Relaxed structures: P21/c La2SiO5(100) on F-43m BN(110)

1 cell of La2SiO5(100) on 6 of BN(110), with [001] along [001]; the film is strained by +3.0% and +2.1% in the plane and −2.7% along its normal. The learned potential PET-MAD placed the film on the substrate, for up to three pairs of terminations. DFT then relaxed up to 6 Å on each side of the interface, with the rest of the substrate held and the rest of the film rigid, and the same atoms of each slab alone.

The strained slab of P21/c La2SiO5(100) alone (24 La, 60 O and 12 Si atoms), relaxed in r2SCAN+rVV10:
96
Lattice="0 7.2211 0 -7.6592 0 0 0 0 38.4" pbc="T T F"
O -0.284 0.019 7.467
La -3.144 1.289 7.464
O -5.473 1.386 7.476
O -3.359 3.631 7.47
La -0.501 4.899 7.463
O -5.831 4.992 7.471
O -0.319 2.545 8.03
O -3.331 6.158 8.03
Si -6.979 1.207 8.055
Si -4.327 4.818 8.054
O -6.73 1.007 9.699
O -2.835 1.323 9.67
O -4.579 4.621 9.698
O -0.814 4.936 9.669
La -0.878 2.554 10.527
La -2.773 6.166 10.528
La -4.782 2.279 10.704
La -6.529 5.888 10.709
O -0.923 0.183 11.634
O -6.621 3.544 11.583
O -2.725 3.796 11.63
O -4.689 7.16 11.591
O -4.294 2.386 13.133
O -7.016 5.986 13.133
Si -3.179 3.596 13.188
Si -0.47 7.208 13.193
O -7.29 1.268 13.778
O -4.012 4.891 13.767
La -4.96 0.115 13.98
La -6.349 3.715 13.981
O -1.907 3.318 14.135
O -1.745 6.979 14.148
O -5.57 2.08 15.708
O -5.731 5.64 15.694
La -1.123 1.688 15.862
La -2.522 5.287 15.861
O -3.462 0.506 16.077
O -0.188 4.133 16.063
Si -7.008 5.414 16.648
Si -4.296 1.802 16.653
O -3.181 3.012 16.706
O -0.458 6.638 16.711
O -4.713 1.616 18.224
O -0.89 1.845 18.248
O -6.581 5.202 18.215
O -2.761 5.465 18.238
La -6.609 2.816 19.244
La -2.775 3.145 19.157
La -4.702 6.428 19.242
La -0.869 6.753 19.156
O -6.588 0.504 20.153
O -2.761 0.734 20.175
O -4.716 4.103 20.161
O -0.897 4.368 20.185
Si -3.179 0.546 21.746
O -7.016 2.936 21.691
O -4.294 6.557 21.691
Si -0.47 4.158 21.751
O -4.012 1.841 22.324
O -7.29 5.439 22.336
La -6.349 0.664 22.538
La -4.96 4.285 22.538
O -1.907 0.267 22.692
O -1.745 3.929 22.705
O -5.731 2.59 24.252
O -5.57 6.251 24.266
La -2.522 2.236 24.419
La -1.123 5.859 24.42
O -0.188 1.083 24.62
O -3.462 4.677 24.634
Si -7.008 2.364 25.206
Si -4.296 5.972 25.21
O -0.458 3.588 25.268
O -3.181 7.183 25.264
O -6.551 2.166 26.76
O -2.785 2.412 26.796
O -4.755 5.775 26.764
O -0.859 6.032 26.803
La -2.691 0.074 27.694
La -0.952 3.683 27.688
La -4.706 3.403 27.866
La -6.599 7.012 27.868
O -0.744 1.336 28.687
O -2.894 4.942 28.683
O -4.633 1.024 28.754
O -6.671 4.628 28.752
Si -0.498 1.142 30.333
Si -3.142 4.753 30.329
O -4.135 3.419 30.363
O -7.169 7.024 30.363
O -2.008 0.967 30.899
O -7.209 2.343 30.913
O -1.634 4.571 30.897
O -4.081 5.962 30.905
La -4.325 1.066 30.962
La -6.977 4.669 30.96
